Relaxed point defects in NbTi4NC4 (I4/m)

Each is one defect in a periodic cell, named by the atoms that it adds and removes. Nearby atoms may have rearranged, and its site needn't be the most stable one. Unless it was free, the lattice is the bulk crystal's, which may come from another functional.

Cu in place of one Ti atom (C32CuN8Nb8Ti31), relaxed in r2SCAN:
80
Lattice="-6.8732 6.8732 0 6.8732 0 8.6674 13.7464 13.7464 17.3349" pbc="T T T"
Ti 0.72 2.08 2.147
C -2.751 5.526 2.165
N 3.438 3.443 4.338
Ti 1.367 4.125 4.328
C -0.688 4.8 4.335
C -2.07 7.569 4.335
Ti 2.747 1.362 4.353
Ti 4.817 0.704 6.509
Nb 3.432 3.444 6.497
C 1.358 4.122 6.496
C 4.122 5.526 6.505
Ti 2.072 6.197 6.511
N 0.018 6.883 6.501
Ti 0.72 8.953 6.523
C -1.362 9.629 6.499
Ti 5.505 2.762 8.669
N 3.441 3.435 8.669
C 6.185 4.802 8.669
Ti 4.117 5.518 8.669
C 2.043 6.073 8.669
Nb 0.044 6.905 8.669
C 4.845 7.565 8.669
Cu 2.729 7.923 8.669
C 0.656 8.986 8.668
Ti 1.381 10.987 8.668
Nb 0.004 13.729 8.669
C 8.238 4.127 10.833
Ti 6.187 4.806 10.835
N 6.88 6.872 10.835
Ti 4.764 7.583 10.817
Ti 7.557 8.942 10.831
C 5.51 9.621 10.831
Nb 3.434 10.3 10.804
C 4.138 12.4 10.833
Ti 2.091 13.052 10.829
C 2.756 8.255 10.876
C 8.954 6.185 12.996
Nb 6.878 6.879 13.004
Ti 9.62 8.235 12.984
C 7.562 8.951 13
Ti 5.509 9.62 12.999
Ti 8.24 10.998 13.009
C 6.185 11.673 13.002
Ti 4.128 12.388 13.001
C 4.803 14.442 13.002
C 9.629 8.255 15.129
Ti 11.637 7.583 15.188
Nb 10.307 10.3 15.2
C 8.238 11 15.172
Ti 6.187 11.679 15.169
C 11.011 12.4 15.172
Ti 8.965 13.052 15.176
N 6.88 13.746 15.169
Ti 7.557 15.815 15.173
C 5.51 16.494 15.173
Ti 12.368 9.612 17.336
N 10.352 10.441 17.336
C 13.061 11.682 17.336
Ti 11.03 12.418 17.336
C 8.956 13.075 17.336
C 11.681 14.46 17.336
Ti 9.626 15.115 17.336
C 7.563 15.822 17.336
Ti 8.222 17.858 17.336
C 15.104 10.995 19.509
Ti 13.056 11.676 19.5
N 13.764 13.756 19.503
Ti 11.69 14.45 19.495
C 9.623 15.113 19.508
C 12.385 16.502 19.506
Nb 10.305 17.191 19.508
Ti 8.945 19.943 19.494
C 15.827 13.058 21.676
Nb 13.751 13.752 21.668
C 14.435 15.825 21.672
Ti 12.382 16.493 21.673
N 10.311 17.189 21.667
Ti 11.001 19.261 21.671
C 16.496 15.113 23.831
Ti 13.056 18.549 23.839

Cu in place of one Nb atom (C32CuN8Nb7Ti32, net moment 0.7 μB), relaxed in r2SCAN:
80
Lattice="-6.8732 6.8732 0 6.8732 0 8.6674 13.7464 13.7464 17.3349" pbc="T T T"
Cu 0 0 0
N -3.437 3.437 0
Ti 0.682 2.035 2.159
C -2.75 5.512 2.163
Ti 2.743 1.364 4.341
N 3.437 3.437 4.334
Ti 1.364 4.131 4.326
C -0.69 4.795 4.321
C -2.079 7.563 4.321
N 0 6.873 6.368
Ti 4.838 0.682 6.509
Nb 3.437 3.437 6.513
C 1.352 4.14 6.503
C 4.123 5.512 6.504
Ti 2.035 6.191 6.509
Ti 0.682 8.908 6.509
C -1.352 9.606 6.503
Ti 5.561 2.691 8.667
C 6.18 4.794 8.667
Ti 4.125 5.482 8.667
C 2.07 6.186 8.667
Nb 6.873 6.873 8.667
C 4.794 7.566 8.667
Ti 2.691 8.185 8.667
C 0.688 8.944 8.667
N 3.437 10.31 8.667
Ti 1.392 10.998 8.667
C 8.234 4.123 10.831
Ti 6.195 4.779 10.819
N 6.873 6.873 10.814
Ti 4.779 7.552 10.819
C 2.733 8.225 10.831
Ti 7.552 8.967 10.819
C 5.512 9.624 10.831
Nb 3.437 10.31 10.822
C 4.14 12.394 10.831
Ti 2.094 13.068 10.819
C 8.952 6.183 12.989
Nb 6.873 6.873 12.955
Ti 9.616 8.237 12.994
C 7.563 8.952 12.989
Ti 5.51 9.616 12.994
N 10.31 10.31 13.001
Ti 8.237 11.004 13.008
C 6.183 11.668 13.014
Ti 4.131 12.383 13.008
Nb 6.873 13.746 13.047
C 4.795 14.437 13.014
Ti 11.653 7.552 15.183
C 9.606 8.225 15.171
Nb 10.31 10.31 15.18
C 8.234 10.996 15.172
Ti 6.195 11.653 15.183
C 11.014 12.394 15.171
Ti 8.967 13.068 15.183
N 6.873 13.746 15.189
Ti 7.552 15.84 15.183
C 5.512 16.497 15.172
Ti 12.355 9.621 17.335
C 13.059 11.676 17.335
Ti 11.056 12.434 17.335
C 8.952 13.054 17.335
C 11.676 14.434 17.335
Ti 9.621 15.138 17.335
C 7.566 15.825 17.335
Ti 8.185 17.929 17.335
C 15.099 11.014 19.499
Ti 13.064 11.711 19.493
Ti 11.711 14.429 19.493
C 9.624 15.107 19.498
C 12.394 16.479 19.499
Nb 10.31 17.183 19.49
Ti 8.908 19.937 19.493
N 13.746 13.746 19.634
C 15.825 13.056 21.681
C 14.437 15.825 21.681
Ti 12.383 16.489 21.676
Ti 11.004 19.256 21.661
C 16.497 15.107 23.839
Ti 13.064 18.585 23.844

Cu in place of one C atom (C31CuN8Nb8Ti32), relaxed in r2SCAN:
80
Lattice="-6.8732 6.8732 0 6.8732 0 8.6674 13.7464 13.7464 17.3349" pbc="T T T"
Ti 0.526 2.138 2.167
C -2.751 5.515 2.167
Ti 1.365 4.119 4.331
C -0.693 4.802 4.342
C -2.081 7.572 4.336
Nb 0.004 6.875 4.375
Ti 2.755 1.381 4.521
Ti 4.823 0.677 6.513
Nb 3.452 3.455 6.518
C 1.356 4.136 6.505
C 4.136 5.516 6.5
Ti 2.06 6.17 6.491
N 0 6.87 6.503
Ti 0.671 8.966 6.491
C -1.355 9.623 6.505
Ti 2.755 8.255 8.48
Ti 5.494 2.752 8.646
C 6.18 4.802 8.659
Ti 4.119 5.529 8.674
C 2.077 6.18 8.667
Nb 0.017 6.884 8.667
C 4.792 7.572 8.666
C 0.696 8.952 8.667
Ti 1.365 10.992 8.67
C 8.227 4.132 10.834
Ti 6.181 4.802 10.834
N 6.901 6.862 10.834
Ti 5.018 7.506 10.834
Cu 2.755 8.152 10.834
Ti 7.577 8.95 10.834
C 5.513 9.613 10.834
Nb 3.484 10.464 10.834
C 4.138 12.407 10.834
Ti 2.043 13.081 10.834
N 10.311 3.45 13.007
C 8.953 6.184 13.006
Ti 9.622 8.234 13.004
C 7.569 8.952 13.007
Ti 5.497 9.616 12.999
Ti 8.228 10.981 13.03
C 6.18 11.672 13.009
Ti 4.124 12.386 13.03
C 4.794 14.441 13.002
C 9.617 8.232 15.144
Ti 11.696 7.55 15.156
Nb 10.325 10.328 15.15
C 8.23 11.009 15.164
Ti 6.183 11.67 15.168
C 11.009 12.389 15.168
Ti 8.933 13.044 15.177
N 6.873 13.743 15.165
Ti 7.544 15.84 15.177
C 5.518 16.496 15.163
Ti 12.37 9.616 17.337
N 10.311 10.323 17.329
C 13.054 11.672 17.327
Ti 10.998 12.386 17.307
C 8.953 13.057 17.33
Nb 6.878 13.748 17.293
C 11.668 14.441 17.334
Ti 9.622 15.107 17.332
C 7.569 15.825 17.33
N 10.31 17.182 17.338
Ti 8.228 17.854 17.306
C 15.092 10.971 19.502
Ti 13.057 11.668 19.502
N 13.738 13.739 19.502
Ti 11.659 14.421 19.502
C 9.615 15.1 19.502
C 12.374 16.499 19.502
Nb 10.323 17.164 19.502
Ti 8.858 19.729 19.502
C 15.823 13.053 21.669
Nb 13.764 13.757 21.669
C 14.442 15.825 21.669
Ti 12.367 16.498 21.69
N 10.31 17.182 21.665
Ti 10.992 19.276 21.662
Ti 13.057 18.543 23.835
C 16.49 15.105 23.86

Cu in place of one N atom (C32CuN7Nb8Ti32), relaxed in r2SCAN:
80
Lattice="-6.8732 6.8732 0 6.8732 0 8.6674 13.7464 13.7464 17.3349" pbc="T T T"
Ti 0.737 2.243 2.168
C -2.717 5.504 2.168
Ti 2.733 1.353 4.326
N 3.44 3.438 4.341
C -0.689 4.799 4.334
C -2.073 7.567 4.334
Ti 1.366 4.135 4.359
N 0.003 6.875 6.448
Ti 4.778 0.707 6.483
Nb 3.44 3.438 6.502
C 1.369 4.129 6.497
C 4.13 5.509 6.506
Ti 2.102 6.17 6.483
Ti 0.708 8.973 6.483
C -1.363 9.621 6.497
Nb 0.003 6.875 8.453
Ti 4.137 5.512 8.645
Ti 1.366 11.009 8.645
Ti 5.525 2.732 8.677
N 3.44 3.438 8.662
C 6.185 4.799 8.669
C 2.086 6.184 8.661
C 4.8 7.567 8.669
Ti 2.733 8.227 8.677
C 0.694 8.958 8.661
C 8.247 4.155 10.835
Ti 6.178 4.818 10.835
N 6.876 6.875 10.835
Ti 4.82 7.573 10.835
C 2.751 8.236 10.835
Ti 7.575 8.932 10.835
C 5.506 9.595 10.835
Nb 3.44 10.311 10.835
C 4.128 12.387 10.835
Ti 2.06 13.05 10.835
C 8.952 6.183 13.002
Nb 6.876 6.875 13.003
Ti 9.616 8.238 13.026
C 7.568 8.951 13.002
Ti 5.513 9.615 13.026
N 10.313 10.312 13.009
Ti 8.228 11.018 12.994
C 6.185 11.665 13.01
Ti 4.146 12.397 12.994
C 4.793 14.439 13.01
Nb 6.876 13.748 13.218
Ti 11.651 7.58 15.187
C 9.622 8.241 15.165
Nb 10.313 10.312 15.169
C 8.242 11.002 15.173
Ti 6.171 11.65 15.187
C 11.003 12.382 15.165
Ti 8.975 13.043 15.188
N 6.876 13.748 15.223
Ti 7.581 15.847 15.187
C 5.51 16.494 15.173
Ti 12.386 9.615 17.312
N 10.313 10.311 17.329
C 13.058 11.665 17.329
Ti 11.019 12.397 17.345
C 8.952 13.056 17.337
Nb 6.876 13.748 17.335
C 11.666 14.439 17.328
Ti 9.616 15.111 17.312
C 7.568 15.824 17.337
Ti 8.228 17.891 17.345
C 15.11 11 19.503
Ti 13.015 11.507 19.503
Cu 13.75 13.748 19.503
Ti 11.509 14.482 19.503
C 9.596 15.119 19.503
C 12.389 16.496 19.503
Nb 10.313 17.185 19.503
Ti 9.117 19.887 19.503
C 15.833 13.057 21.677
C 14.441 15.831 21.677
Ti 12.398 16.478 21.661
Ti 11.01 19.258 21.694
C 16.496 15.114 23.841
Ti 13.045 18.523 23.818
